Relaxed structures from a DFT study of Cl substituting for Si at the coincidence interface of B20 CoSi(001) with bcc Ta(110)

They can include metastable forms and reference structures, such as a clean host or a free molecule. Learned potentials proposed many of the starting structures, and made any amorphous part.

A periodic cell (ClCo72Si71Ta60), relaxed in r2SCAN with the first 39 atoms held:
204
Lattice="8.7644 0 0 -4.3822 13.1466 0 -0.8282 -0.6811 22.8936" pbc="T T T"
Ta 6.814 1.23 19.333
Ta 3.39 11.872 19.344
Ta 4.036 1.223 19.433
Ta 3.067 3.836 19.439
Ta -1.591 9.248 19.395
Ta 0.177 3.867 19.543
Ta 2.211 6.533 19.49
Ta -0.606 6.578 19.518
Ta 4.35 9.303 19.473
Ta -2.513 11.923 19.539
Ta 1.364 9.167 19.638
Ta 0.454 11.748 19.551
Ta 1.081 1.313 19.651
Ta 6.048 3.891 19.733
Ta 5.11 6.6 19.804
Co 3.717 -0.098 21.542
Co -0.499 -0.012 21.451
Si -1.279 2.252 21.52
Si 2.817 10.682 21.502
Si -1.36 10.786 21.539
Si 2.891 2.192 21.569
Co 3.928 4.419 21.622
Co 3.657 8.494 21.63
Co -0.564 8.584 21.593
Co -0.596 4.449 21.699
Si 6.008 -0.083 21.807
Si -1.608 6.481 21.771
Si 2.978 6.429 21.852
Si -2.849 8.643 21.866
Si 1.578 -0.127 22.225
Co 5.139 2.089 22.169
Si 1.641 4.307 22.166
Co -3.723 10.828 22.197
Co 0.769 2.182 22.435
Si 5.997 4.259 22.443
Co 0.708 6.452 22.447
Si 1.542 8.58 22.363
Co 0.722 10.879 22.38
Co 5.092 6.525 22.614
Co 8.108 1.852 0.707
Co -0.68 10.577 0.743
Si -4.161 12.859 0.734
Co 3.763 1.869 0.766
Co 3.746 10.611 0.785
Si 0.236 12.844 0.822
Si 0.241 4.09 0.912
Si 4.656 4.057 0.861
Co 3.737 6.16 0.941
Si 0.207 8.455 0.901
Co -0.65 6.24 0.954
Si 4.61 8.47 0.975
Si 1.601 1.885 1.62
Si 5.999 1.871 1.551
Si -2.793 10.649 1.571
Si 1.585 10.66 1.629
Co -1.926 12.79 1.64
Co 6.845 4.007 1.748
Si 1.594 6.247 1.713
Co 2.493 12.794 1.683
Co 2.497 4.009 1.758
Si 5.98 6.257 1.782
Co -1.899 8.41 1.811
Co 2.453 8.4 1.758
Co 0.281 0.576 2.93
Co 4.67 0.58 2.945
Si -0.587 2.694 3.037
Co 0.278 9.35 3.003
Co 4.662 9.353 3.025
Si -0.603 11.487 2.984
Si 3.794 11.494 3.001
Si 3.808 2.7 3.051
Co 0.286 4.929 3.059
Co 4.668 4.915 3.056
Si -0.592 7.09 3.123
Si 3.779 7.077 3.108
Si 2.429 0.533 3.809
Si 6.813 0.539 3.816
Co 1.55 2.751 3.915
Co 5.937 2.752 3.924
Si 2.43 4.875 3.912
Si 6.809 4.87 3.919
Si -1.97 9.288 3.872
Si 2.41 9.283 3.86
Co -2.835 11.543 3.857
Co 1.541 11.541 3.865
Co 1.553 7.119 3.956
Co 5.922 7.117 3.974
Co -0.634 10.622 5.132
Co 3.733 10.618 5.136
Co -0.642 1.85 5.199
Co 3.744 1.845 5.192
Co -0.653 6.2 5.236
Co 3.742 6.197 5.245
Si 0.226 8.452 5.232
Si 4.601 8.454 5.238
Si -4.148 12.863 5.188
Si 0.244 12.876 5.19
Si 0.235 4.059 5.293
Si 4.62 4.061 5.312
Si -2.785 10.651 5.966
Si 1.601 10.658 5.993
Co -1.903 12.824 6.037
Co 2.476 12.807 6.047
Si 1.61 1.902 6.07
Si 5.995 1.901 6.077
Si 1.608 6.256 6.103
Si 5.979 6.252 6.132
Co -1.909 8.382 6.085
Co 2.474 8.403 6.088
Co 2.476 4.016 6.187
Co 6.855 4.023 6.181
Co 0.3 0.561 7.327
Co 0.303 9.334 7.317
Co 4.664 9.352 7.31
Si -0.565 11.509 7.311
Co 4.659 0.583 7.365
Co 0.282 4.963 7.409
Si 3.77 11.459 7.38
Si 3.786 2.698 7.544
Co 4.678 4.951 7.471
Si -0.605 7.076 7.504
Si 3.805 7.114 7.489
Si -0.546 2.751 7.554
Si -1.965 9.268 8.144
Co -2.825 11.512 8.107
Si 2.466 0.513 8.223
Si 6.801 0.501 8.189
Si 2.451 9.303 8.188
Co 1.549 11.543 8.194
Co 1.564 7.152 8.3
Co 1.592 2.687 8.362
Co 5.929 2.721 8.356
Si -1.916 4.9 8.371
Si 2.35 4.88 8.37
Co 5.908 7.2 8.374
Co -0.64 10.611 9.361
Co -0.621 1.632 9.548
Si -4.138 12.711 9.549
Co 3.757 6.25 9.624
Si 0.228 8.502 9.635
Co 3.744 10.55 9.592
Co -0.659 6.377 9.717
Co 3.754 1.758 9.806
Si 4.556 4.04 9.761
Si 0.246 12.787 9.805
Si -2.762 10.56 10.118
Si 4.636 8.471 10.24
Si 1.411 10.616 10.264
Co -1.972 12.575 10.288
Si 1.516 1.56 10.417
Si 6.094 1.705 10.441
Co 2.366 8.563 10.367
Co 2.511 12.628 10.372
Co 6.611 3.988 10.527
Si 5.924 6.265 10.476
Si 1.708 6.426 10.493
Co -1.847 8.553 10.463
Co 2.514 4.053 10.565
Cl 0.072 4.055 10.959
Ta -0.624 10.515 12.197
Ta 0.041 -0.051 12.278
Ta 4.154 5.268 12.376
Ta 0.322 7.873 12.371
Ta 5.815 0.027 12.495
Ta 2.98 0.098 12.47
Ta -0.911 2.507 12.527
Ta 4.935 2.723 12.502
Ta 3.255 7.811 12.539
Ta -3.512 10.396 12.49
Ta 2.452 10.484 12.499
Ta -1.664 5.244 12.639
Ta -2.627 7.797 12.644
Ta 2.09 2.678 12.651
Ta 1.222 5.285 12.734
Ta 0.441 11.769 14.745
Ta 1.029 1.269 14.8
Ta 3.982 1.293 14.816
Ta 6.868 1.294 14.839
Ta -1.53 9.223 14.803
Ta 1.356 9.172 14.793
Ta -2.46 11.811 14.767
Ta 3.394 11.825 14.767
Ta 0.145 3.908 14.939
Ta 6.009 3.931 14.91
Ta 3.128 3.969 14.909
Ta 5.139 6.542 14.914
Ta -0.683 6.585 14.914
Ta 4.274 9.195 14.856
Ta 2.232 6.588 14.952
Ta 0.057 -0.003 17.105
Ta 2.943 -0.048 17.115
Ta 5.831 -0.042 17.082
Ta -3.444 10.514 17.135
Ta -0.533 10.523 17.107
Ta 2.362 10.483 17.14
Ta -0.867 2.592 17.161
Ta 2.052 2.572 17.182
Ta 4.997 2.637 17.21
Ta 1.193 5.253 17.208
Ta -2.604 7.847 17.207
Ta 0.331 7.91 17.204
Ta 3.257 7.886 17.217
Ta -1.721 5.221 17.286
Ta 4.157 5.283 17.273

A periodic cell (ClCo72Si71Ta60), relaxed in r2SCAN with the first 39 atoms held:
204
Lattice="8.7644 0 0 -4.3822 13.1466 0 -0.8282 -0.6811 22.8936" pbc="T T T"
Ta 6.814 1.23 19.333
Ta 3.39 11.872 19.344
Ta 4.036 1.223 19.433
Ta 3.067 3.836 19.439
Ta -1.591 9.248 19.395
Ta 0.177 3.867 19.543
Ta 2.211 6.533 19.49
Ta -0.606 6.578 19.518
Ta 4.35 9.303 19.473
Ta -2.513 11.923 19.539
Ta 1.364 9.167 19.638
Ta 0.454 11.748 19.551
Ta 1.081 1.313 19.651
Ta 6.048 3.891 19.733
Ta 5.11 6.6 19.804
Co 3.717 -0.098 21.542
Co -0.499 -0.012 21.451
Si -1.279 2.252 21.52
Si 2.817 10.682 21.502
Si -1.36 10.786 21.539
Si 2.891 2.192 21.569
Co 3.928 4.419 21.622
Co 3.657 8.494 21.63
Co -0.564 8.584 21.593
Co -0.596 4.449 21.699
Si 6.008 -0.083 21.807
Si -1.608 6.481 21.771
Si 2.978 6.429 21.852
Si -2.849 8.643 21.866
Si 1.578 -0.127 22.225
Co 5.139 2.089 22.169
Si 1.641 4.307 22.166
Co -3.723 10.828 22.197
Co 0.769 2.182 22.435
Si 5.997 4.259 22.443
Co 0.708 6.452 22.447
Si 1.542 8.58 22.363
Co 0.722 10.879 22.38
Co 5.092 6.525 22.614
Co 8.11 1.856 0.705
Co -0.678 10.58 0.745
Si -4.16 12.86 0.733
Co 3.765 1.872 0.763
Co 3.747 10.613 0.786
Si 0.237 12.846 0.821
Si 0.244 4.097 0.909
Si 4.659 4.063 0.858
Co 3.738 6.167 0.943
Si 0.209 8.46 0.904
Co -0.648 6.247 0.955
Si 4.613 8.475 0.978
Si 6.001 1.876 1.547
Si 1.603 1.89 1.616
Si -2.791 10.653 1.576
Si 1.587 10.664 1.633
Co -1.924 12.793 1.64
Co 6.847 4.018 1.744
Si 1.597 6.26 1.714
Co 2.494 12.796 1.681
Co 2.5 4.019 1.753
Si 5.984 6.27 1.783
Co -1.897 8.42 1.816
Co 2.455 8.411 1.762
Co 0.283 0.58 2.925
Co 4.671 0.584 2.941
Si -0.581 2.703 3.023
Si 3.811 2.708 3.037
Co 4.671 4.929 3.05
Co 0.283 9.357 3.012
Co 4.665 9.361 3.033
Si -0.602 11.49 2.989
Si 3.796 11.499 3.006
Co 0.29 4.943 3.052
Si -0.584 7.106 3.127
Si 3.784 7.094 3.112
Si 2.429 0.54 3.802
Si 6.815 0.544 3.808
Co 1.553 2.767 3.899
Co 5.941 2.763 3.902
Si 2.436 4.898 3.903
Si 6.819 4.89 3.91
Si -1.967 9.297 3.886
Si 2.414 9.292 3.873
Co -2.832 11.549 3.866
Co 1.544 11.546 3.873
Co 1.558 7.139 3.963
Co 5.929 7.138 3.975
Co -0.631 10.627 5.144
Co 3.736 10.627 5.146
Co -0.633 1.863 5.177
Co 3.743 1.858 5.175
Co -0.632 6.223 5.239
Co 3.741 6.224 5.247
Si -4.145 12.873 5.187
Si 0.242 12.882 5.186
Si 0.249 4.089 5.28
Si 4.622 4.079 5.277
Si 0.231 8.466 5.262
Si 4.606 8.467 5.257
Si 1.61 1.924 6.046
Si 5.995 1.917 6.04
Si -2.778 10.663 5.988
Si 1.603 10.668 6.011
Co -1.906 12.845 6.033
Co 2.481 12.826 6.043
Co 6.867 4.043 6.146
Si 1.617 6.282 6.121
Si 5.996 6.274 6.115
Co -1.901 8.402 6.128
Co 2.479 8.419 6.119
Co 2.477 4.038 6.156
Co 0.29 0.61 7.325
Co 4.658 0.617 7.339
Co 4.666 9.372 7.328
Si -0.575 11.521 7.311
Co 0.295 4.975 7.436
Co 4.703 4.951 7.404
Co 0.309 9.349 7.356
Si 3.773 11.485 7.388
Si 3.785 2.732 7.503
Si -0.562 2.762 7.476
Si -0.581 7.084 7.539
Si 3.843 7.153 7.536
Co -2.833 11.552 8.123
Si 2.451 0.57 8.187
Si 6.815 0.554 8.172
Si -2.018 9.264 8.241
Si 2.47 9.33 8.238
Co 1.544 11.594 8.176
Co 5.942 2.749 8.294
Si -1.912 4.917 8.332
Si 2.405 4.896 8.317
Co 1.547 2.781 8.37
Co 5.983 7.125 8.352
Co 1.576 7.156 8.358
Co -0.621 10.663 9.367
Si -4.114 12.837 9.52
Co -0.617 1.813 9.567
Co 3.779 6.101 9.561
Co 3.767 10.704 9.589
Co 3.755 1.807 9.7
Si 0.207 8.507 9.658
Si 0.259 12.855 9.729
Si 4.624 4.005 9.761
Co -0.588 6.18 9.857
Si 0.276 4.018 10.159
Si -2.682 10.698 10.19
Si 1.424 10.726 10.271
Co -1.935 12.714 10.251
Co 2.53 12.737 10.342
Si 1.507 1.688 10.441
Si 6.047 1.741 10.396
Si 5.92 6.227 10.443
Co 2.255 8.624 10.425
Co 6.75 3.954 10.457
Si 1.79 6.367 10.531
Co -1.8 8.572 10.503
Co 2.531 3.979 10.553
Cl 4.361 8.744 10.977
Ta -0.581 10.491 12.229
Ta 0.085 -0.12 12.257
Ta 4.138 5.222 12.334
Ta -0.822 2.506 12.388
Ta 0.309 7.805 12.389
Ta 5.845 0.006 12.474
Ta 2.997 0.074 12.473
Ta 4.957 2.712 12.489
Ta 2.44 10.466 12.536
Ta -1.651 5.159 12.577
Ta 1.12 5.172 12.643
Ta -3.459 10.389 12.568
Ta 2.101 2.673 12.677
Ta -2.603 7.721 12.665
Ta 3.154 7.675 12.708
Ta 1.043 1.258 14.8
Ta 4.005 1.278 14.813
Ta 6.897 1.295 14.792
Ta 1.343 9.13 14.816
Ta -1.537 9.189 14.822
Ta -2.438 11.81 14.791
Ta 0.462 11.753 14.753
Ta 3.401 11.822 14.779
Ta 0.146 3.878 14.894
Ta 3.141 3.924 14.915
Ta 6.021 3.901 14.895
Ta -0.703 6.54 14.885
Ta 5.13 6.502 14.915
Ta 4.269 9.159 14.904
Ta 2.176 6.505 14.971
Ta 2.955 -0.053 17.118
Ta 0.061 -0.008 17.104
Ta 5.842 -0.043 17.072
Ta -0.86 2.584 17.148
Ta -3.441 10.509 17.145
Ta -0.534 10.51 17.108
Ta 2.359 10.472 17.147
Ta 2.058 2.561 17.182
Ta 5.003 2.624 17.204
Ta 1.184 5.228 17.21
Ta -2.61 7.829 17.218
Ta 0.322 7.892 17.207
Ta 3.245 7.866 17.231
Ta -1.724 5.202 17.269
Ta 4.156 5.266 17.272

A periodic cell (ClCo72Si71Ta60), relaxed in r2SCAN with the first 39 atoms held:
204
Lattice="8.7644 0 0 -4.3822 13.1466 0 -0.8282 -0.6811 22.8936" pbc="T T T"
Ta 6.814 1.23 19.333
Ta 3.39 11.872 19.344
Ta 4.036 1.223 19.433
Ta 3.067 3.836 19.439
Ta -1.591 9.248 19.395
Ta 0.177 3.867 19.543
Ta 2.211 6.533 19.49
Ta -0.606 6.578 19.518
Ta 4.35 9.303 19.473
Ta -2.513 11.923 19.539
Ta 1.364 9.167 19.638
Ta 0.454 11.748 19.551
Ta 1.081 1.313 19.651
Ta 6.048 3.891 19.733
Ta 5.11 6.6 19.804
Co 3.717 -0.098 21.542
Co -0.499 -0.012 21.451
Si -1.279 2.252 21.52
Si 2.817 10.682 21.502
Si -1.36 10.786 21.539
Si 2.891 2.192 21.569
Co 3.928 4.419 21.622
Co 3.657 8.494 21.63
Co -0.564 8.584 21.593
Co -0.596 4.449 21.699
Si 6.008 -0.083 21.807
Si -1.608 6.481 21.771
Si 2.978 6.429 21.852
Si -2.849 8.643 21.866
Si 1.578 -0.127 22.225
Co 5.139 2.089 22.169
Si 1.641 4.307 22.166
Co -3.723 10.828 22.197
Co 0.769 2.182 22.435
Si 5.997 4.259 22.443
Co 0.708 6.452 22.447
Si 1.542 8.58 22.363
Co 0.722 10.879 22.38
Co 5.092 6.525 22.614
Co 8.106 1.849 0.707
Co -0.681 10.577 0.744
Si -4.162 12.857 0.735
Co 3.76 1.866 0.766
Co 3.746 10.61 0.786
Si 0.234 12.842 0.824
Si 0.239 4.088 0.91
Si 4.654 4.054 0.858
Co 3.736 6.158 0.94
Si 0.207 8.456 0.901
Co -0.651 6.239 0.952
Si 4.61 8.47 0.975
Si 1.598 1.881 1.62
Si 5.996 1.866 1.552
Si -2.793 10.649 1.574
Si 1.584 10.659 1.631
Co -1.928 12.787 1.643
Co 6.843 4.003 1.745
Si 1.593 6.245 1.71
Co 2.491 12.791 1.684
Co 2.495 4.005 1.755
Si 5.98 6.256 1.778
Co -1.898 8.411 1.812
Co 2.453 8.401 1.757
Co 0.278 0.571 2.933
Co 4.664 0.574 2.948
Si -0.59 2.688 3.034
Si 3.803 2.694 3.048
Co 0.276 9.35 3.006
Co 4.664 9.354 3.025
Si -0.608 11.483 2.993
Si 3.794 11.494 3.006
Co 0.284 4.925 3.054
Co 4.666 4.911 3.05
Si -0.592 7.088 3.12
Si 3.78 7.077 3.103
Si 2.421 0.525 3.814
Si 6.806 0.529 3.82
Co 1.544 2.746 3.917
Co 5.934 2.745 3.918
Si 2.428 4.871 3.904
Si 6.808 4.867 3.91
Co 1.552 7.115 3.948
Si -1.969 9.291 3.876
Si 2.411 9.282 3.86
Co -2.836 11.542 3.869
Co 1.538 11.536 3.87
Co 5.925 7.117 3.965
Co 3.738 10.618 5.138
Co -0.647 1.838 5.196
Co 3.723 1.838 5.188
Co -0.646 6.193 5.229
Co 3.743 6.196 5.232
Si 0.228 8.446 5.228
Si 4.61 8.455 5.231
Co -0.638 10.62 5.151
Si -4.152 12.862 5.208
Si 0.228 12.862 5.196
Si 0.234 4.057 5.288
Si 4.611 4.052 5.294
Si 1.601 10.647 5.995
Si -2.776 10.659 5.987
Si 1.6 1.895 6.084
Si 5.982 1.891 6.067
Si 1.605 6.243 6.091
Si 5.982 6.247 6.112
Co -1.9 8.37 6.087
Co 2.483 8.385 6.071
Co -1.916 12.825 6.061
Co 2.468 12.808 6.065
Co 2.469 4.008 6.167
Co 6.849 4.024 6.158
Co 4.638 0.584 7.327
Co 0.308 9.303 7.31
Co 4.69 9.34 7.308
Co 0.273 0.586 7.366
Co 0.277 4.95 7.428
Co 4.675 4.944 7.439
Si -0.547 11.526 7.368
Si 3.778 11.458 7.373
Si -0.595 2.725 7.495
Si 3.75 2.69 7.546
Si -0.604 7.047 7.514
Si 3.828 7.113 7.475
Si -1.941 9.252 8.142
Co -2.839 11.525 8.143
Si 2.472 9.268 8.156
Co 1.587 11.487 8.169
Si 2.449 0.519 8.282
Si 6.72 0.475 8.258
Co 5.902 2.728 8.317
Si -1.937 4.895 8.335
Si 2.406 4.894 8.318
Co 1.569 7.113 8.289
Co 1.508 2.779 8.405
Co 5.944 7.164 8.374
Co -0.619 10.532 9.374
Si -4.226 12.772 9.53
Co -0.675 1.789 9.584
Co 3.769 6.236 9.604
Si 0.242 8.415 9.639
Co 3.763 10.518 9.556
Co 3.655 1.904 9.764
Si 4.587 4.043 9.764
Co -0.621 6.156 9.826
Si -2.766 10.51 10.094
Si 0.238 4.007 10.191
Si 1.49 10.502 10.175
Si 4.657 8.449 10.252
Co 2.4 8.473 10.33
Si 6.001 1.734 10.404
Co -2.23 12.622 10.413
Co 2.535 12.637 10.389
Si 1.425 1.683 10.473
Co 6.711 3.95 10.467
Co 2.501 4.06 10.548
Si 5.92 6.232 10.471
Si 1.711 6.323 10.479
Co -1.817 8.511 10.461
Cl -0.122 12.521 10.776
Ta -0.597 10.502 12.243
Ta 0.028 -0.046 12.308
Ta -0.846 2.563 12.414
Ta 4.144 5.263 12.353
Ta 0.342 7.85 12.353
Ta 4.922 2.742 12.496
Ta 3.249 7.809 12.53
Ta -3.483 10.42 12.488
Ta 2.477 10.5 12.458
Ta 5.908 0.085 12.585
Ta -1.651 5.198 12.578
Ta -2.635 7.789 12.637
Ta 2.928 0.164 12.658
Ta 2.075 2.729 12.674
Ta 1.124 5.228 12.656
Ta 1.032 1.295 14.823
Ta 6.904 1.33 14.835
Ta -1.541 9.21 14.812
Ta 1.352 9.165 14.774
Ta -2.475 11.813 14.805
Ta 0.448 11.774 14.777
Ta 3.387 11.832 14.777
Ta 4.002 1.331 14.886
Ta 0.144 3.937 14.906
Ta 6.013 3.949 14.898
Ta 3.132 3.987 14.911
Ta 5.125 6.543 14.9
Ta -0.69 6.585 14.872
Ta 2.204 6.579 14.916
Ta 4.264 9.182 14.851
Ta 0.058 -0.001 17.124
Ta 2.946 -0.044 17.142
Ta 5.838 -0.038 17.09
Ta -0.859 2.605 17.149
Ta -3.451 10.508 17.134
Ta -0.536 10.514 17.11
Ta 2.357 10.477 17.135
Ta 2.057 2.587 17.183
Ta 5.007 2.653 17.22
Ta 1.191 5.262 17.202
Ta -2.605 7.847 17.204
Ta 0.329 7.907 17.196
Ta 3.249 7.886 17.207
Ta -1.72 5.229 17.268
Ta 4.152 5.296 17.271

A periodic cell (ClCo72Si71Ta60), relaxed in r2SCAN with the first 39 atoms held:
204
Lattice="8.7644 0 0 -4.3822 13.1466 0 -0.8282 -0.6811 22.8936" pbc="T T T"
Ta 6.814 1.23 19.333
Ta 3.39 11.872 19.344
Ta 4.036 1.223 19.433
Ta 3.067 3.836 19.439
Ta -1.591 9.248 19.395
Ta 0.177 3.867 19.543
Ta 2.211 6.533 19.49
Ta -0.606 6.578 19.518
Ta 4.35 9.303 19.473
Ta -2.513 11.923 19.539
Ta 1.364 9.167 19.638
Ta 0.454 11.748 19.551
Ta 1.081 1.313 19.651
Ta 6.048 3.891 19.733
Ta 5.11 6.6 19.804
Co 3.717 -0.098 21.542
Co -0.499 -0.012 21.451
Si -1.279 2.252 21.52
Si 2.817 10.682 21.502
Si -1.36 10.786 21.539
Si 2.891 2.192 21.569
Co 3.928 4.419 21.622
Co 3.657 8.494 21.63
Co -0.564 8.584 21.593
Co -0.596 4.449 21.699
Si 6.008 -0.083 21.807
Si -1.608 6.481 21.771
Si 2.978 6.429 21.852
Si -2.849 8.643 21.866
Si 1.578 -0.127 22.225
Co 5.139 2.089 22.169
Si 1.641 4.307 22.166
Co -3.723 10.828 22.197
Co 0.769 2.182 22.435
Si 5.997 4.259 22.443
Co 0.708 6.452 22.447
Si 1.542 8.58 22.363
Co 0.722 10.879 22.38
Co 5.092 6.525 22.614
Co 8.102 1.844 0.705
Co -0.686 10.572 0.743
Si -4.168 12.851 0.733
Co 3.756 1.861 0.765
Co 3.74 10.606 0.786
Si 0.228 12.836 0.822
Si 4.649 4.05 0.857
Si 0.234 4.083 0.909
Co 3.73 6.154 0.939
Si 0.201 8.45 0.901
Co -0.656 6.235 0.953
Si 4.603 8.464 0.975
Si 1.591 1.873 1.618
Si 5.99 1.857 1.55
Si -2.8 10.64 1.574
Si 1.576 10.65 1.631
Co -1.934 12.779 1.64
Co 6.837 3.996 1.742
Si 1.586 6.238 1.71
Co 2.485 12.782 1.683
Co 2.489 3.998 1.754
Si 5.972 6.247 1.778
Co -1.906 8.402 1.811
Co 2.445 8.393 1.757
Co 0.27 0.56 2.932
Co 4.657 0.563 2.946
Si -0.598 2.677 3.031
Si 3.794 2.682 3.046
Co 4.655 4.901 3.049
Co 0.266 9.338 3.006
Co 4.65 9.342 3.027
Si -0.615 11.472 2.989
Si 3.782 11.48 3.007
Co 0.273 4.915 3.054
Si -0.604 7.077 3.122
Si 3.766 7.066 3.104
Si 2.412 0.511 3.81
Si 6.798 0.515 3.817
Co 1.536 2.732 3.913
Co 5.925 2.729 3.914
Si 2.415 4.857 3.904
Si 6.796 4.852 3.91
Si -1.984 9.273 3.876
Si 2.396 9.269 3.862
Co -2.847 11.527 3.866
Co 1.528 11.524 3.872
Co 1.539 7.102 3.954
Co 5.909 7.102 3.968
Co -0.652 10.602 5.142
Co 3.718 10.602 5.144
Co -0.654 1.821 5.19
Co 3.721 1.818 5.186
Co -0.662 6.177 5.232
Co 3.722 6.177 5.232
Si 0.209 8.431 5.234
Si 4.585 8.436 5.234
Si -4.166 12.839 5.201
Si 0.222 12.848 5.197
Si 0.222 4.04 5.286
Si 4.595 4.031 5.287
Si -2.8 10.631 5.977
Si 1.583 10.638 6.006
Co -1.926 12.802 6.049
Si 1.589 1.87 6.069
Si 5.97 1.864 6.058
Si 1.586 6.226 6.093
Si 5.962 6.225 6.112
Co -1.926 8.352 6.087
Co 2.457 8.39 6.079
Co 2.457 12.781 6.061
Co 2.452 3.983 6.172
Co 6.841 3.992 6.153
Co 0.28 9.308 7.318
Co 4.648 9.324 7.309
Si -0.583 11.485 7.331
Co 0.265 0.552 7.356
Co 4.642 0.557 7.361
Co 0.256 4.923 7.436
Co 4.668 4.903 7.419
Si 3.743 11.431 7.397
Si -0.588 2.702 7.497
Si 3.75 2.664 7.537
Si -0.626 7.028 7.515
Si 3.789 7.08 7.463
Si -1.98 9.225 8.147
Co -2.857 11.487 8.125
Si 2.426 0.474 8.24
Si 6.786 0.477 8.216
Co 1.548 7.106 8.238
Si 2.428 9.25 8.198
Co 1.526 11.511 8.223
Co 5.91 2.679 8.317
Si 2.335 4.844 8.336
Si -1.973 4.856 8.322
Co 1.528 2.698 8.393
Co 5.887 7.147 8.355
Co -0.647 10.562 9.373
Co 3.74 6.079 9.539
Co -0.631 1.752 9.598
Si 0.216 8.374 9.607
Co 3.716 10.519 9.601
Si -4.171 12.731 9.556
Co 3.744 1.663 9.735
Co -0.728 6.128 9.741
Si 4.593 3.939 9.782
Si 0.212 12.705 9.95
Si -2.768 10.514 10.111
Si 0.255 4.052 10.159
Si 1.401 10.525 10.267
Co -2.043 12.549 10.33
Si 6.05 1.677 10.408
Co -1.841 8.497 10.44
Co 2.355 8.484 10.361
Si 4.628 8.525 10.402
Co 2.509 12.614 10.369
Si 1.491 1.61 10.472
Co 2.523 3.783 10.546
Co 6.716 3.919 10.467
Si 5.89 6.243 10.454
Cl 2.383 6.517 11.092
Ta -0.605 10.57 12.208
Ta 0.051 -0.018 12.287
Ta -0.837 2.58 12.414
Ta 4.24 5.279 12.39
Ta 0.292 7.955 12.371
Ta 3.005 0.12 12.482
Ta 5.851 0.075 12.515
Ta 4.953 2.719 12.473
Ta -1.602 5.221 12.54
Ta -3.478 10.466 12.515
Ta 2.475 10.577 12.493
Ta 1.151 5.234 12.605
Ta -2.611 7.806 12.645
Ta 2.082 2.711 12.689
Ta 3.318 7.973 12.771
Ta 1.038 1.294 14.812
Ta 3.996 1.324 14.828
Ta 6.895 1.347 14.819
Ta -1.511 9.233 14.801
Ta 1.368 9.196 14.8
Ta -2.44 11.847 14.781
Ta 0.461 11.805 14.763
Ta 3.401 11.881 14.782
Ta 0.157 3.927 14.896
Ta 6.031 3.948 14.871
Ta 3.155 3.992 14.91
Ta -0.674 6.584 14.874
Ta 5.166 6.555 14.928
Ta 4.322 9.247 14.933
Ta 2.215 6.58 14.95
Ta 0.066 0.022 17.118
Ta 2.957 -0.03 17.123
Ta 5.841 -0.02 17.082
Ta -3.43 10.531 17.147
Ta -0.522 10.529 17.105
Ta 2.362 10.49 17.146
Ta -0.86 2.617 17.15
Ta 2.063 2.592 17.175
Ta 5.006 2.649 17.207
Ta 1.196 5.261 17.194
Ta -2.593 7.849 17.215
Ta 0.338 7.913 17.205
Ta 3.261 7.889 17.235
Ta -1.712 5.232 17.252
Ta 4.163 5.286 17.272
